Relaxed surfaces of Bi2Se3 (R-3m)

Miller indices refer to the conventional cell with roughly a = 4.1 Å, c = 28.9 Å. A slab's termination, or an adsorbate's site, needn't be the most stable one. Unless it was free, the lattice is the bulk crystal's, which may come from another functional.

A (0001) slab (6 Bi and 9 Se atoms), relaxed in r2SCAN+rVV10 with the first 5 atoms held:
15
Lattice="4.1437 0 0 -2.0719 3.5886 0 0 0 40.997" pbc="T T F"
Se 0 2.392 17.012
Bi 0 0 18.565
Se 2.072 1.196 20.498
Bi 0 2.392 22.432
Se 0 0 23.985
Se 0 0 7.234
Bi 2.072 1.196 8.783
Se 0 2.392 10.72
Bi 0 0 12.65
Se 2.072 1.196 14.209
Se 2.072 1.196 26.788
Bi 0 2.392 28.346
Se 0 0 30.277
Bi 2.072 1.196 32.214
Se 0 2.392 33.763
